Relaxed surfaces of Cu3Se8 (R-3)

Miller indices refer to the conventional cell with roughly a = 8.6 Å, c = 10.4 Å. A slab's termination, or an adsorbate's site, needn't be the most stable one. Unless it was free, the lattice is the bulk crystal's, which may come from another functional.

A (10-11) slab (6 Cu and 16 Se atoms), relaxed in r2SCAN with the first 11 atoms held:
22
Lattice="6.0986 0 0 -0.1018 6.0978 0 0 0 24.6472" pbc="T T F"
Se 3.47 2.175 10.137
Se 5.132 5.218 10.112
Cu 5.844 2.842 10.796
Cu 2.744 5.891 10.796
Se 0.458 0.466 11.48
Se 2.119 3.509 11.455
Se 3.473 0.412 13.192
Se 5.134 3.455 13.167
Cu 5.742 5.839 13.845
Se 0.354 2.126 14.523
Se 2.015 5.169 14.498
Se 5.308 3.789 7.059
Se 3.721 0.69 7.174
Cu 5.84 6.064 7.9
Se 0.483 2.353 8.332
Se 2.153 5.404 8.299
Se 5.067 5.138 16.392
Cu 5.897 2.749 16.815
Cu 2.647 5.862 16.775
Se 3.619 1.957 17.479
Se 0.496 0.455 17.591
Se 1.957 3.606 17.724

A (10-11) slab (6 Cu and 16 Se atoms), relaxed in r2SCAN with the first 11 atoms held:
22
Lattice="6.0986 0 0 -0.1018 6.0978 0 0 0 24.6472" pbc="T T F"
Se 5.308 3.789 5.809
Se 3.721 0.69 5.924
Cu 5.84 6.064 6.65
Se 2.153 5.404 7.049
Se 0.483 2.353 7.082
Se 3.47 2.175 8.887
Se 5.132 5.218 8.862
Cu 5.844 2.842 9.546
Cu 2.744 5.891 9.546
Se 0.458 0.466 10.23
Se 2.119 3.509 10.205
Se 3.483 0.407 11.922
Se 5.121 3.433 11.885
Cu 5.719 5.792 12.584
Se 0.385 2.06 13.172
Se 1.988 5.137 13.168
Se 5.069 5.066 15.096
Cu 5.921 2.67 15.472
Cu 2.64 5.788 15.458
Se 3.628 1.89 16.126
Se 0.497 0.387 16.291
Se 1.966 3.535 16.389

A (10-11) slab (6 Cu and 16 Se atoms), relaxed in r2SCAN with the first 11 atoms held:
22
Lattice="6.0986 0 0 -0.1018 6.0978 0 0 0 24.6472" pbc="T T F"
Se 1.957 3.606 5.673
Se 0.496 0.455 5.806
Se 3.619 1.957 5.919
Cu 5.897 2.749 6.582
Cu 2.647 5.862 6.623
Se 5.067 5.138 7.005
Se 0.354 2.126 8.875
Se 2.015 5.169 8.899
Cu 5.742 5.839 9.552
Se 3.473 0.412 10.205
Se 5.134 3.455 10.23
Se 0.476 0.494 11.846
Se 2.131 3.513 11.971
Cu 5.861 2.836 12.593
Cu 2.757 5.9 12.581
Se 5.149 5.193 13.152
Se 3.472 2.162 13.282
Se 0.491 2.316 15.024
Se 2.166 5.374 15.038
Cu 5.839 6.019 15.408
Se 3.741 0.646 16.173
Se 5.33 3.767 16.291

A (10-11) slab with H added as an adsorbate (6 Cu, 1 H and 16 Se atoms), relaxed in r2SCAN with the first 11 atoms held:
23
Lattice="6.0986 0 0 -0.1018 6.0978 0 0 0 24.6472" pbc="T T F"
Se 1.957 3.606 5.673
Se 0.496 0.455 5.806
Se 3.619 1.957 5.919
Cu 5.897 2.749 6.582
Cu 2.647 5.862 6.623
Se 5.067 5.138 7.005
Se 0.354 2.126 8.875
Se 2.015 5.169 8.899
Cu 5.742 5.839 9.552
Se 3.473 0.412 10.205
Se 5.134 3.455 10.23
Se 0.467 0.496 11.863
Se 2.101 3.515 11.976
Cu 5.86 2.848 12.643
Cu 2.736 5.924 12.573
Se 5.111 5.205 13.152
Se 3.479 2.195 13.276
Se 2.095 5.383 14.984
Se 0.472 2.227 15.085
Cu 5.775 6.013 15.409
H 4.05 3.551 15.751
Se 3.668 0.499 16.292
Se 5.35 3.744 16.442

A (10-11) slab with H added as an adsorbate (6 Cu, 1 H and 16 Se atoms), relaxed in r2SCAN with the first 11 atoms held:
23
Lattice="6.0986 0 0 -0.1018 6.0978 0 0 0 24.6472" pbc="T T F"
Se 5.308 3.789 5.809
Se 3.721 0.69 5.924
Cu 5.84 6.064 6.65
Se 2.153 5.404 7.049
Se 0.483 2.353 7.082
Se 3.47 2.175 8.887
Se 5.132 5.218 8.862
Cu 5.844 2.842 9.546
Cu 2.744 5.891 9.546
Se 0.458 0.466 10.23
Se 2.119 3.509 10.205
Se 3.482 0.432 11.912
Se 5.126 3.464 11.864
Cu 5.718 5.842 12.577
Se 0.361 2.146 13.226
Se 1.997 5.19 13.219
Se 5.019 5.131 14.99
Cu 2.77 0.079 15.284
Cu 5.673 2.675 15.441
Se 0.468 0.429 16.205
Se 1.919 3.569 16.497
Se 3.647 1.892 16.554
H 1.705 3.631 17.954

A (10-11) slab with O2H added as an adsorbate (6 Cu, 1 H, 2 O and 16 Se atoms), relaxed in r2SCAN with the first 11 atoms held:
25
Lattice="6.0986 0 0 -0.1018 6.0978 0 0 0 24.6472" pbc="T T F"
Se 1.957 3.606 5.673
Se 0.496 0.455 5.806
Se 3.619 1.957 5.919
Cu 5.897 2.749 6.582
Cu 2.647 5.862 6.623
Se 5.067 5.138 7.005
Se 0.354 2.126 8.875
Se 2.015 5.169 8.899
Cu 5.742 5.839 9.552
Se 3.473 0.412 10.205
Se 5.134 3.455 10.23
Se 0.474 0.491 11.868
Se 2.106 3.548 12.028
Cu 5.849 2.87 12.6
Cu 2.727 5.921 12.641
Se 5.09 5.245 13.183
Se 3.503 2.189 13.281
Se 0.41 2.348 15.02
Se 2.018 5.426 15.115
Cu 5.727 6.05 15.452
Se 3.601 0.708 16.316
Se 5.28 3.772 16.345
O 3.61 5.805 17.871
H 1.916 5.104 18.304
O 2.377 5.906 18.602

A (10-11) slab with O2H added as an adsorbate (6 Cu, 1 H, 2 O and 16 Se atoms), relaxed in r2SCAN with the first 11 atoms held:
25
Lattice="6.0986 0 0 -0.1018 6.0978 0 0 0 24.6472" pbc="T T F"
Se 1.957 3.606 5.673
Se 0.496 0.455 5.806
Se 3.619 1.957 5.919
Cu 5.897 2.749 6.582
Cu 2.647 5.862 6.623
Se 5.067 5.138 7.005
Se 0.354 2.126 8.875
Se 2.015 5.169 8.899
Cu 5.742 5.839 9.552
Se 3.473 0.412 10.205
Se 5.134 3.455 10.23
Se 0.449 0.495 11.874
Se 2.106 3.543 11.941
Cu 5.86 2.89 12.6
Cu 2.759 5.965 12.56
Se 3.475 2.232 13.237
Se 5.169 5.224 13.26
Se 2.194 5.483 14.941
Se 0.434 2.368 15.015
Cu 6.086 0.031 15.432
Se 3.816 0.528 16.296
Se 4.906 3.145 16.474
O 5.937 4.723 17.04
H 1.655 4.189 17.072
O 1.015 4.384 17.783
